Relaxed structures from a DFT study of these cases:
- W on Ga's site near the interface of amorphous Al2O3 on amorphous InGaZnO4
- W on Ga's site with added H near the interface of amorphous Al2O3 on amorphous InGaZnO4

They can include metastable forms and reference structures, such as a clean host or a free molecule. Learned potentials proposed many of the starting structures, and made any amorphous part.

A periodic cell (Al52Ga19In20O158WZn20, charge +3), relaxed in r2SCAN:
270
Lattice="11 0 0 0 11 0 0 0 25.6374" pbc="T T T"
O 7.578 9.481 0.235
Ga 8.322 3.734 0.299
O 0.283 9.923 0.265
In 2.602 3.939 0.513
Zn 6.96 0.249 0.691
Zn 3.567 0.519 0.685
O 5.711 7.192 0.663
Ga 5.725 5.307 1.045
In 9.415 9.09 1.036
O 9.008 5.306 1.08
In 10.969 6.147 1.136
In 3.597 7.505 1.094
O 5.871 3.233 1.175
O 1.413 7.721 1.156
O 3.876 5.362 1.392
O 9.1 2.647 1.612
Zn 10.995 2.909 1.636
O 3.122 2.173 1.685
O 3.315 9.868 1.709
O 0.441 0.987 1.765
Zn 1.447 9.634 1.856
O 0.95 4.482 2.172
O 5.809 0.265 2.385
Ga 5.741 2.1 2.539
O 9.614 7.547 2.531
O 8.773 10.616 2.453
O 6.43 5.578 2.848
Zn 8.473 5.8 2.909
Ga 10.341 0.335 3.058
O 4.314 7.719 3.098
Ga 2.822 2.003 3.465
Zn 8.806 2.9 3.48
O 0.352 9.745 3.495
In 4.237 9.904 3.58
O 1.012 6.735 3.725
O 7.119 2.107 3.801
Zn 4.943 4.716 3.825
O 4.577 2.712 3.884
Ga 1.318 4.901 3.947
Ga 10.683 7.995 3.966
In 7.35 10.91 4.092
O 9.4 4.543 4.245
Zn 2.845 7.136 4.193
In 6.073 7.337 4.241
O 2.908 0.441 4.442
O 1.642 3.045 4.37
O 10.086 1.486 4.481
O 5.999 9.393 4.535
O 3.212 5.223 4.558
O 7.95 6.921 5.02
Zn 1.497 10.129 5.044
O 2.9 8.823 5.111
Ga 5.784 2.453 5.396
O 6.246 4.254 5.441
O 8.711 10.071 5.492
Zn 0.074 2.997 5.586
O 10.667 8.191 5.778
O 6.588 0.919 5.914
O 0.842 4.937 5.894
In 8.351 5.021 5.948
O 5.112 6.849 6.106
In 2.759 4.056 6.306
In 9.743 0.575 6.434
O 4.194 2.453 6.563
In 8.665 8.253 6.59
Zn 0.332 6.587 6.694
O 0.777 10.762 6.747
Zn 2.79 0.931 6.766
In 3.85 8.255 6.879
O 9.693 2.702 6.998
O 1.506 2.53 7.107
Zn 5.684 5.282 7.055
O 4.175 10.376 7.184
O 9.46 6.315 7.342
O 1.736 7.705 7.633
In 6.368 10.812 7.598
O 7.378 4.58 7.83
O 7.063 8.83 7.861
Ga 0.77 9.302 7.895
O 4.048 4.644 8.007
O 8.42 0.468 8.097
Ga 4.386 2.61 8.471
In 8.07 2.624 8.456
O 6.091 1.896 8.597
In 0.24 3.049 8.702
O 10.108 9.055 8.694
O 3.256 1.146 8.943
Zn 8.689 5.578 8.978
O 4.194 8.28 8.985
Ga 3.815 10.233 9.036
O 1.954 9.767 9.361
O 10.904 1.186 9.576
O 9.456 3.846 9.611
Zn 2.206 7.68 9.624
In 6.288 8.179 9.674
Ga 4.301 5.203 9.783
O 5.541 10.467 9.78
In 9.346 10.897 9.897
Zn 1.629 0.593 9.996
O 1.676 3.901 9.976
O 5.874 6.103 9.993
O 8.32 7.056 10.207
O 4.467 3.384 10.256
Ga 9.96 7.927 10.269
O 0.474 6.933 10.41
Zn 6.134 1.365 10.497
O 8.082 1.519 10.546
O 3.13 6.3 10.725
Ga 2.878 3 11.159
O 9.71 9.434 11.344
Zn 7.114 5.823 11.462
O 2.272 1.353 11.64
In 9.165 2.864 11.646
In 1.078 5.249 11.557
O 6.428 8.925 11.769
O 3.569 9.08 11.877
Zn 5.011 10.335 11.857
Ga 3.973 7.196 12.102
O 5.296 1.162 12.198
O 10.942 3.51 12.299
O 8.078 4.526 12.351
O 2.837 4.237 12.49
O 5.665 6.73 12.734
O 10.337 0.725 12.8
Ga 1.103 1.295 13.047
Ga 10.368 9.816 13.048
O 0.631 8.453 13.345
Ga 2.422 9.134 13.369
O 0.5 5.613 13.543
O 8.227 7.775 13.522
W 6.594 8.261 13.537
O 2.974 7.237 13.597
Ga 6.005 1.943 13.663
O 7.867 2.146 13.683
O 5.846 3.761 13.889
Zn 3.996 4.351 13.938
O 1.696 10.776 13.932
Al 7.734 4.065 14.034
Al 0.06 3.993 14.096
O 6.384 9.984 14.193
O 1.037 2.52 14.337
Al 0.704 7.039 14.485
O 9.51 10.007 14.641
O 9.425 3.779 14.835
In 9.317 1.11 14.89
O 7.458 5.543 15.049
O 3.227 9.21 15.116
O 5.8 7.609 15.233
O 5.353 1.396 15.35
O 4.121 5.721 15.415
Al 3.538 7.463 15.426
O 10.247 7.227 15.459
O 3.147 3.444 15.732
Al 2.068 10.418 15.738
Al 6.215 10.889 15.745
O 1.884 6.754 15.769
Al 5.837 5.726 15.872
O 0.684 4.257 16.023
Al 8.724 6.469 15.979
Al 9.9 8.93 15.99
Al 1.399 2.503 16.101
Al 2.381 5.065 16.159
O 7.83 0.336 16.262
O 2.313 1.03 16.309
Al 4.641 2.726 16.425
O 8.287 8.199 16.413
O 0.534 9.63 16.359
O 10.566 1.893 16.468
Al 9.818 3.583 16.698
O 5.785 4.08 16.726
O 5.566 9.69 16.83
Al 6.631 8.222 17.001
O 8.104 2.814 17.249
O 8.957 5.162 17.174
O 3.911 7.635 17.312
O 6.629 6.393 17.401
Al 7.306 4.342 17.619
O 2.762 10.152 17.646
Al 7.911 1.166 17.829
O 4.316 1.944 17.938
O 2.52 5.19 17.9
Al 4.208 9.268 17.882
O 1.565 2.604 18.046
Al 0.988 9.574 18.102
Al 2.654 1.057 18.17
Al 2.732 6.854 18.413
O 10.342 3.519 18.509
O 1.399 7.953 18.611
O 10.227 9.105 18.608
O 6.488 0.528 18.655
Al 10.911 1.795 18.684
Al 1.17 4.297 18.731
O 0.924 0.223 18.818
O 9.355 0.818 18.772
O 6.805 8.5 18.762
O 0.145 5.75 18.929
Al 7.235 6.775 19.195
O 7.497 4.743 19.332
Al 9.48 5.053 19.259
Al 10.714 7.446 19.324
O 8.97 6.83 19.371
Al 5.134 1.509 19.498
O 4.572 9.324 19.65
Al 9.491 10.303 19.687
Al 6.4 9.961 19.836
O 3.367 0.875 19.89
O 3.487 6.72 19.995
O 0.489 1.926 20.45
O 1.913 4.233 20.396
O 5.975 6.38 20.382
O 6.015 2.796 20.466
O 8.008 10.208 20.547
Al 1.003 0.202 20.735
Al 6.173 4.613 20.814
Al 4.872 7.752 20.786
O 5.583 0.346 20.901
O 2.086 9.762 20.861
O 9.803 4.696 20.972
O 0.128 7.474 21.049
Al 3.779 10.46 20.976
Al 2.98 5.467 21.123
O 10.47 10.386 21.102
Al 1.326 2.982 21.524
O 6.23 8.781 21.48
O 4.413 4.566 21.672
Al 6.625 1.653 21.836
Al 1.685 8.178 21.801
Al 0.087 5.776 21.856
O 3.635 8.263 22.03
O 1.854 6.287 22.203
Al 7.618 9.619 22.169
O 8.289 2.336 22.263
O 7.216 4.848 22.315
Al 8.896 4.182 22.414
O 1.022 0.497 22.545
O 2.725 2.45 22.531
O 0.468 3.976 22.664
O 3.89 10.931 22.782
Al 4.17 3.363 22.945
Al 10.634 10.254 22.89
O 7.017 0.108 23.038
O 9.093 9.081 23.011
O 5.632 2.383 23.149
O 9.81 5.925 23.126
Al 2.493 0.849 23.331
O 0.804 8.884 23.299
O 5.05 6.454 23.619
Al 6.605 5.767 23.708
Al 4.166 7.924 23.657
Al 9.303 7.46 23.772
Al 5.373 10.84 23.762
Al 8.719 1.704 23.88
O 10.027 0.533 24.211
O 9.343 3.525 24.223
O 7.604 7.17 24.206
O 5.38 9.135 24.267
Al 0.127 3.94 24.352
O 4.088 3.481 24.714
O 2.86 8.073 24.805
O 2.164 0.518 24.989
Al 5.738 2.64 25.031
Al 1.071 8.413 25.027
O 6.72 4.614 25.1
O 7.522 1.951 25.196
O 1.041 5.155 25.221
O 10.298 7.669 25.238
Al 6.572 8.222 25.204
O 5.218 0.809 25.263
O 0.629 2.586 25.369
Al 0.463 0.753 25.518

A periodic cell (Al52Ga19In20O158WZn20, net moment 1 μB), relaxed in r2SCAN:
270
Lattice="11 0 0 0 11 0 0 0 25.6374" pbc="T T T"
O 7.568 9.48 0.236
O 0.3 9.932 0.233
Ga 8.296 3.771 0.308
In 2.555 3.955 0.458
Zn 6.968 0.271 0.688
Zn 3.566 0.568 0.695
O 5.682 7.189 0.672
Ga 5.666 5.278 1.023
In 9.426 9.118 1.04
O 5.841 3.233 1.144
O 8.92 5.368 1.083
In 10.918 6.162 1.149
In 3.529 7.495 1.104
O 1.372 7.735 1.145
O 3.819 5.371 1.305
O 3.07 2.24 1.624
O 9.122 2.695 1.574
O 3.349 9.83 1.567
O 0.412 0.992 1.746
Zn 0.029 2.928 1.678
Zn 1.475 9.668 1.856
O 0.903 4.562 2.199
O 5.808 0.346 2.329
O 8.802 10.639 2.418
O 9.704 7.571 2.507
Ga 5.776 2.178 2.581
O 6.336 5.504 2.8
Zn 8.462 5.836 2.951
Ga 10.377 0.301 3.095
O 4.139 7.701 3.108
Ga 2.784 2.073 3.416
Zn 8.87 2.88 3.471
O 0.455 9.772 3.536
In 4.232 9.903 3.474
O 7.16 2.151 3.806
O 1.126 6.793 3.845
O 4.533 2.747 3.864
Zn 4.865 4.752 3.933
Ga 1.315 4.931 4.013
In 6.009 7.304 4.011
Ga 10.777 8.029 3.956
In 7.29 10.981 4.043
O 2.882 0.399 4.094
O 9.382 4.549 4.232
O 1.529 3.04 4.283
O 6.033 9.342 4.309
O 10.075 1.476 4.471
Zn 2.911 7.186 4.571
O 3.144 5.205 4.695
O 7.884 6.853 4.776
Zn 1.679 10.306 5.148
O 3.092 8.973 5.29
O 6.147 4.299 5.433
O 8.65 10.126 5.367
Ga 5.593 2.525 5.484
Zn 0.119 2.926 5.634
O 6.155 0.83 5.73
O 10.473 8.141 5.727
In 8.232 4.965 5.882
O 5.066 6.867 5.888
O 0.76 4.91 5.962
In 8.429 8.267 6.319
In 9.705 0.521 6.436
In 2.692 4.232 6.592
O 4.149 2.66 6.721
Zn 0.065 6.553 6.722
O 0.647 10.699 6.713
In 4.453 8.575 6.857
O 9.707 2.609 7.009
Zn 5.721 5.531 7.139
O 1.474 2.511 7.175
O 9.131 6.399 7.274
O 6.624 8.973 7.407
Zn 2.842 1.185 7.463
In 6.162 0.059 7.626
O 1.479 7.572 7.63
O 4.014 10.641 7.576
O 7.34 4.396 7.713
Ga 0.735 9.244 7.859
O 8.256 0.465 7.981
O 4.091 4.897 8.14
In 8.047 2.571 8.528
O 6.052 1.934 8.582
Ga 4.607 3.102 8.634
In 0.095 2.911 8.742
O 10.081 9.012 8.696
Zn 8.392 5.593 8.949
O 4.077 8.25 8.89
O 6.302 6.512 9.007
Zn 2.343 7.296 9.348
O 1.807 9.952 9.281
O 3.412 1.866 9.369
Ga 3.66 9.995 9.405
O 9.351 3.85 9.587
In 6.861 8.491 9.569
O 10.439 1.151 9.793
O 1.523 3.942 9.805
Ga 4.966 5.646 9.931
In 8.8 10.677 9.918
O 5.298 10.556 10.063
Ga 10.239 7.912 10.216
O 5.27 3.829 10.309
O 8.657 6.964 10.363
O 0.733 6.939 10.508
Zn 0.761 10.946 10.522
Zn 5.901 1.523 10.581
O 7.859 1.519 10.614
O 3.41 6.373 10.712
Ga 2.533 2.679 10.78
O 10.272 9.514 11.335
In 9.329 2.703 11.512
O 1.836 1.157 11.558
In 1.407 5.256 11.579
O 3.325 9.249 11.731
O 5.702 6.104 11.822
Zn 7.703 6.114 11.835
Ga 4.323 7.472 12.018
O 0.027 3.659 12.147
O 2.966 3.867 12.116
Zn 4.87 10.428 12.06
Zn 4.804 4.301 12.268
O 5.156 1.289 12.377
O 8.209 4.367 12.372
O 5.821 8.704 12.447
O 10.1 1.14 12.938
Ga 0.955 1.239 13.144
Ga 10.072 9.098 13.108
O 8.425 7.897 13.16
Ga 2.337 9.011 13.333
O 3.282 7.298 13.491
O 0.605 8.183 13.564
O 0.769 5.511 13.722
Ga 5.926 1.94 13.86
O 5.765 3.84 13.908
Al 0.093 3.925 13.887
O 1.523 10.67 13.919
Al 7.964 3.975 14.04
W 6.903 8.532 14.008
O 7.726 2.182 14.075
O 6.546 10.312 14.328
O 1.1 2.571 14.367
O 9.505 9.929 14.613
O 9.587 3.831 14.838
Al 0.603 6.873 14.781
In 9.32 1.052 14.916
O 7.421 5.476 14.963
O 3.13 9.175 15.12
O 5.659 7.713 15.173
Al 5.679 5.013 15.28
Al 3.658 7.436 15.306
O 4.123 5.694 15.426
O 5.349 1.391 15.544
O 10.091 7.187 15.696
Al 1.958 10.377 15.668
O 1.981 6.76 15.837
O 3.1 3.354 15.918
Al 6.31 10.966 15.978
Al 2.542 5.031 16.141
O 7.957 8.281 16.061
Al 9.783 8.953 16.088
Al 1.433 2.493 16.151
Al 8.458 6.441 16.152
O 2.256 0.946 16.334
O 7.986 0.231 16.434
O 0.75 4.234 16.42
O 0.453 9.622 16.377
O 10.576 1.863 16.47
Al 4.543 2.641 16.55
Al 9.908 3.572 16.705
O 5.766 3.952 16.716
O 5.513 9.718 16.868
Al 6.324 8.059 16.974
O 8.972 5.081 17.179
O 8.095 2.798 17.253
O 6.883 6.339 17.36
O 4.092 7.643 17.355
Al 7.284 4.341 17.591
O 2.707 10.109 17.722
Al 7.959 1.195 17.915
O 2.646 5.189 17.92
Al 4.18 9.303 17.911
O 4.252 1.849 18.048
O 1.558 2.497 18.145
Al 0.968 9.537 18.088
Al 2.6 0.972 18.224
Al 2.796 6.862 18.354
Al 1.169 4.296 18.516
O 10.156 9.049 18.526
O 10.316 3.457 18.556
O 1.396 7.911 18.563
O 6.485 0.522 18.651
O 6.771 8.449 18.704
Al 10.919 1.779 18.767
O 0.859 0.148 18.874
O 9.361 0.828 18.882
O 0.127 5.711 18.854
Al 9.482 4.991 19.228
Al 7.256 6.752 19.165
O 7.479 4.686 19.331
Al 10.722 7.381 19.268
O 8.979 6.788 19.353
Al 5.099 1.443 19.561
O 4.579 9.309 19.667
Al 9.509 10.262 19.684
Al 6.403 9.915 19.802
O 3.31 0.783 19.982
O 3.475 6.754 19.99
O 1.858 4.245 20.321
O 5.967 6.348 20.328
O 0.471 1.866 20.526
O 5.993 2.755 20.477
O 8.011 10.134 20.515
Al 1.01 0.149 20.765
Al 6.168 4.583 20.773
Al 4.881 7.718 20.776
O 5.604 0.295 20.913
O 2.049 9.676 20.857
O 9.787 4.678 20.962
Al 2.951 5.446 21.041
O 0.121 7.428 20.998
Al 3.745 10.344 21.03
O 10.466 10.323 21.113
Al 1.325 3.012 21.472
O 6.249 8.72 21.469
O 4.386 4.546 21.61
Al 6.618 1.623 21.844
Al 0.079 5.75 21.828
Al 1.659 8.13 21.788
O 3.661 8.305 22.02
O 1.863 6.272 22.169
Al 7.607 9.597 22.155
O 8.276 2.323 22.261
O 7.193 4.843 22.289
Al 8.869 4.178 22.395
O 2.705 2.444 22.496
O 1.038 0.398 22.572
O 0.481 3.986 22.649
O 3.881 10.919 22.798
Al 4.156 3.358 22.905
Al 10.625 10.216 22.904
O 7.004 0.081 23.03
O 9.071 9.069 23.016
O 5.619 2.381 23.129
O 9.798 5.929 23.102
Al 2.491 0.858 23.329
O 0.764 8.81 23.286
O 5.028 6.438 23.564
Al 6.582 5.761 23.686
Al 4.154 7.912 23.653
Al 9.284 7.45 23.774
Al 5.365 10.819 23.771
Al 8.725 1.725 23.887
O 10.018 0.539 24.2
O 9.321 3.545 24.199
O 7.579 7.159 24.2
Al 0.1 3.958 24.333
O 5.373 9.113 24.266
O 4.067 3.488 24.668
O 2.831 8.031 24.776
O 2.164 0.575 24.99
Al 5.718 2.641 25.011
Al 1.051 8.393 25.028
O 6.69 4.604 25.064
O 5.209 0.817 25.238
O 7.513 1.959 25.182
O 0.985 5.184 25.206
O 10.263 7.676 25.236
Al 6.563 8.214 25.224
O 0.601 2.612 25.356
Al 0.458 0.772 25.52

A periodic cell (Al52Ga19In20O158WZn20, charge +3), relaxed in HSE06:
270
Lattice="11 0 0 0 11 0 0 0 25.6374" pbc="T T T"
O 7.562 9.471 0.238
O 0.256 9.922 0.231
Ga 8.303 3.735 0.296
In 2.58 3.941 0.522
O 5.683 7.187 0.608
Zn 6.914 0.24 0.669
Zn 3.547 0.569 0.693
Ga 5.693 5.306 1.028
In 3.575 7.5 1.042
In 9.406 9.09 1.014
O 9.005 5.299 1.062
In 10.968 6.138 1.115
O 1.406 7.726 1.117
O 5.856 3.24 1.182
O 3.846 5.383 1.321
O 9.085 2.655 1.605
Zn 10.986 2.904 1.622
O 0.418 0.976 1.741
O 3.12 2.203 1.723
O 3.306 9.929 1.722
Zn 1.448 9.656 1.803
O 0.948 4.476 2.166
O 5.832 0.318 2.363
O 9.682 7.539 2.462
O 8.809 10.584 2.463
Ga 5.776 2.134 2.574
O 6.406 5.576 2.808
Zn 8.492 5.794 2.897
O 4.307 7.734 3.016
Ga 10.368 0.31 3.066
Ga 2.861 2.009 3.505
Zn 8.857 2.862 3.492
O 0.406 9.741 3.474
In 4.227 9.892 3.57
O 1.067 6.691 3.709
O 7.149 2.111 3.837
Zn 4.991 4.711 3.889
Ga 10.758 7.968 3.889
O 4.614 2.688 3.958
Ga 1.342 4.855 3.96
In 6.114 7.376 4.092
In 7.361 10.934 4.057
O 9.423 4.524 4.221
Zn 2.906 7.088 4.157
O 1.623 3.006 4.352
O 6.033 9.408 4.397
O 2.953 0.453 4.511
O 10.114 1.46 4.494
O 3.234 5.173 4.569
O 7.999 6.901 4.844
O 2.943 8.786 5.081
Zn 1.517 10.061 5.066
O 6.309 4.259 5.425
Ga 5.843 2.463 5.465
O 8.673 10.084 5.473
Zn 0.203 2.94 5.691
O 10.675 8.172 5.684
O 6.578 0.889 5.931
O 0.882 4.901 5.91
In 8.383 5.054 5.88
O 5.242 6.928 5.941
In 9.793 0.507 6.409
In 2.823 4.144 6.424
In 8.677 8.218 6.431
Zn 2.995 0.921 6.625
Zn 0.365 6.596 6.657
O 0.77 10.716 6.729
O 4.342 2.577 6.763
In 3.879 8.166 6.839
Zn 5.752 5.355 6.972
O 4.209 10.363 7.143
O 1.725 2.482 7.161
O 9.916 2.568 7.155
O 9.46 6.347 7.243
O 1.748 7.687 7.606
In 6.536 10.714 7.567
O 3.958 5.295 7.747
O 7.497 4.526 7.764
O 7.17 8.724 7.777
Ga 0.866 9.317 7.932
O 8.551 0.458 8.103
In 8.225 2.655 8.532
Ga 4.527 2.346 8.633
O 6.279 1.87 8.716
O 10.194 9.1 8.725
In 0.421 2.814 8.784
Zn 8.755 5.626 8.899
O 4.311 8.227 8.88
Ga 3.945 10.125 8.995
O 3.487 0.962 9.224
O 2.061 9.66 9.332
Ga 4.341 5.407 9.516
In 6.341 8.129 9.622
O 5.797 10.307 9.611
O 9.695 3.993 9.66
Zn 2.195 7.647 9.66
O 0.309 1.052 9.836
In 9.632 10.918 9.832
O 6.025 6.036 9.85
O 4.289 3.588 9.996
O 1.546 4.041 10.05
O 8.37 7.069 10.23
Ga 9.953 8.026 10.287
O 0.369 6.908 10.354
Zn 2.043 0.325 10.511
Zn 6.412 0.987 10.475
O 8.306 1.474 10.485
O 3.268 6.386 10.631
Ga 2.845 3.362 11.172
In 0.139 5.069 11.214
Zn 7.161 5.7 11.395
O 9.868 9.521 11.391
O 5.989 8.752 11.77
O 3.064 9.969 11.78
O 2.368 1.751 11.85
In 9.066 2.543 11.995
Zn 4.86 10.36 12.116
O 5.551 1.113 12.163
Ga 3.915 6.267 12.319
O 10.853 3.372 12.376
O 8.108 4.408 12.368
O 3.259 4.545 12.551
O 5.764 6.359 12.751
O 10.245 0.843 12.898
Ga 1.032 1.459 13.048
Ga 10.577 9.897 13.096
O 0.376 5.586 13.336
O 0.737 8.372 13.286
Ga 2.449 9.193 13.298
O 3.658 7.66 13.445
O 7.942 7.809 13.483
W 6.276 8.077 13.477
Ga 6.046 1.871 13.703
O 7.9 2.087 13.804
O 1.312 10.765 13.917
O 5.895 3.664 13.966
Al 0.038 4.037 14.13
Al 7.709 4.087 14.076
O 6.047 9.874 14.132
Zn 4.033 4.051 14.174
Al 0.568 6.969 14.346
O 1.139 2.657 14.354
O 9.489 9.914 14.572
O 9.395 3.884 14.859
In 9.283 0.963 14.974
O 7.372 5.532 15.095
O 3.043 9.27 15.116
O 5.681 7.564 15.319
O 5.306 1.346 15.365
O 4.078 5.696 15.406
O 1.921 6.717 15.415
O 10.169 7.157 15.386
Al 3.585 7.529 15.363
Al 1.851 10.41 15.717
Al 6.099 10.777 15.685
O 3.15 3.408 15.826
Al 5.766 5.706 15.943
Al 9.819 8.851 15.925
O 0.675 4.31 16.014
Al 8.661 6.412 15.989
Al 1.356 2.523 16.126
Al 2.369 5.105 16.11
O 7.725 0.233 16.245
O 2.192 0.996 16.306
O 10.513 1.914 16.39
O 8.245 8.136 16.431
O 0.382 9.603 16.411
Al 4.631 2.652 16.505
Al 9.73 3.558 16.694
O 5.72 4.047 16.792
O 5.495 9.647 16.856
Al 6.579 8.19 17.025
O 8.034 2.76 17.218
O 8.884 5.127 17.202
O 3.79 7.642 17.277
O 6.562 6.366 17.451
Al 7.257 4.292 17.654
O 2.656 10.135 17.683
Al 7.826 1.106 17.809
O 2.43 5.237 17.852
Al 4.113 9.262 17.879
O 4.234 1.862 17.977
O 1.499 2.597 18.045
Al 0.898 9.55 18.148
Al 2.563 1.003 18.187
Al 2.68 6.862 18.432
O 10.275 3.494 18.493
O 1.316 7.912 18.596
O 6.422 0.505 18.67
O 9.297 0.802 18.735
Al 10.851 1.795 18.736
Al 1.119 4.303 18.707
O 10.179 9.084 18.707
O 0.842 0.223 18.832
O 6.772 8.478 18.775
O 0.074 5.721 18.945
Al 7.186 6.754 19.212
Al 9.422 5.021 19.284
O 7.455 4.687 19.359
O 8.912 6.788 19.395
Al 10.644 7.418 19.354
Al 5.054 1.452 19.541
O 4.521 9.293 19.636
Al 9.441 10.318 19.713
Al 6.347 9.937 19.842
O 3.276 0.819 19.927
O 3.459 6.707 19.99
O 1.89 4.232 20.366
O 5.931 6.345 20.386
O 0.451 1.932 20.468
O 5.946 2.76 20.475
O 7.951 10.223 20.549
Al 0.969 0.201 20.75
Al 6.124 4.58 20.827
Al 4.849 7.732 20.781
O 1.995 9.718 20.836
O 5.519 0.306 20.915
O 9.77 4.655 20.987
Al 3.705 10.376 21.002
Al 2.95 5.457 21.119
O 0.068 7.442 21.067
O 10.408 10.441 21.126
Al 1.313 2.993 21.514
O 6.207 8.759 21.458
O 4.369 4.544 21.676
Al 6.584 1.63 21.838
Al 1.62 8.164 21.797
Al 0.054 5.751 21.864
O 3.61 8.319 21.995
O 1.833 6.298 22.183
Al 7.577 9.616 22.166
O 8.239 2.334 22.26
O 7.166 4.837 22.318
Al 8.841 4.178 22.422
O 1.004 0.478 22.549
O 2.693 2.444 22.527
O 0.484 4.001 22.658
O 3.84 10.916 22.79
Al 10.594 10.258 22.898
O 6.98 0.105 23.025
Al 4.139 3.344 22.952
O 9.053 9.078 23.002
O 5.59 2.356 23.15
O 9.77 5.911 23.12
Al 2.463 0.851 23.337
O 0.759 8.876 23.284
O 5.024 6.491 23.543
Al 4.149 7.963 23.625
Al 6.561 5.778 23.7
Al 5.336 10.863 23.748
Al 9.279 7.455 23.757
Al 8.691 1.715 23.872
O 9.992 0.539 24.197
O 9.323 3.521 24.2
O 7.577 7.171 24.183
O 5.372 9.153 24.242
Al 0.106 3.937 24.339
O 4.06 3.468 24.715
O 2.843 8.098 24.771
O 2.142 0.539 24.995
Al 5.716 2.643 25.035
Al 1.043 8.413 25.007
O 6.683 4.618 25.087
O 7.499 1.966 25.184
O 1.023 5.138 25.215
O 10.279 7.665 25.214
Al 6.557 8.231 25.18
O 5.194 0.816 25.253
O 0.594 2.582 25.349
Al 0.434 0.757 25.506
